AgAuCdO4 (P-1)

This crystal was modelled from Ag2CdO4 (I41/a; itself a constructed crystal) by replacing 50% of the Ag by Au in an ordered pattern.

Method
Structure relaxed by HSE06 in the program VASP. Relaxed separately: r2SCAN (VASP) and the machine-learned potential MACE-MPA-0.

Computing times, on virtual CPUs of a shared AMD EPYC server
Method | k-points | One run
HSE06 (VASP) | 2×2×2 | 3.5 min on 16 CPUs
r2SCAN (VASP) | 6×6×6 | 3.7 min on 16 CPUs
TASK (VASP) | 6×6×6 | 3.2 min on 8 CPUs
DD-r2SCANH (VASP) | 3×3×3 | 12 min on 16 CPUs
MACE-MPA-0 | n/a | under 1 s on 1 CPU
One run is the wall time to compute the 14-atom cell from scratch, at fixed geometry with those k-points, plus any analysis of its bands, orbitals and charges, which differs between methods. One run of DD-r2SCANH (VASP) leaves out the run for its permittivity. Semilocal runs correct the energies, forces and stresses of HSE06 (VASP) for a coarse k-mesh, and a single run's time leaves them out.

The HSE06 k-mesh is coarse, which can put its gap about 0.1 eV off.

Structure
data_AgAuCdO4
_symmetry_space_group_name_H-M 'P-1'
_symmetry_Int_Tables_number 2
_cell_length_a 5.928
_cell_length_b 5.93
_cell_length_c 6.526
_cell_angle_alpha 116.83
_cell_angle_beta 116.81
_cell_angle_gamma 90.04
loop_
_atom_site_label
_atom_site_fract_x
_atom_site_fract_y
_atom_site_fract_z
O1 0.3735 0.4903 0.1573
O2 0.0118 0.7178 0.3448
O3 0.7826 0.1693 0.1536
O4 0.331 0.1285 0.3445
Au1 0.5 0.5 0.5
Ag1 0 0.5 0
Ag2 0 0.5 0.5
Au2 0 0 0
Cd1 0.3718 0.1248 0.7498

Properties
Band gap (eV): HSE06 gives 2.26, r2SCAN gives 1.07
Formation energy (eV/atom): HSE06 gives −0.302, r2SCAN gives −0.562, MACE-MPA-0 gives −0.506
Volume per atom (Å³): HSE06 gives 12.61, r2SCAN gives 12.61, MACE-MPA-0 gives 13.23
Bulk modulus (GPa): MACE-MPA-0 gives 94

In HSE06 the valence edge is mainly O p and Au d. In GPAW, PBEsol gives a formation energy of −0.416 eV/atom (while in VASP it gives −0.500 eV/atom).

Stability
At 0 K, MACE-MPA-0 finds no imaginary vibration at the zone centre. Its HSE06 energy of mixing from Ag2CdO4 and Au2CdO4 in the I41/a structure is −4 meV/atom.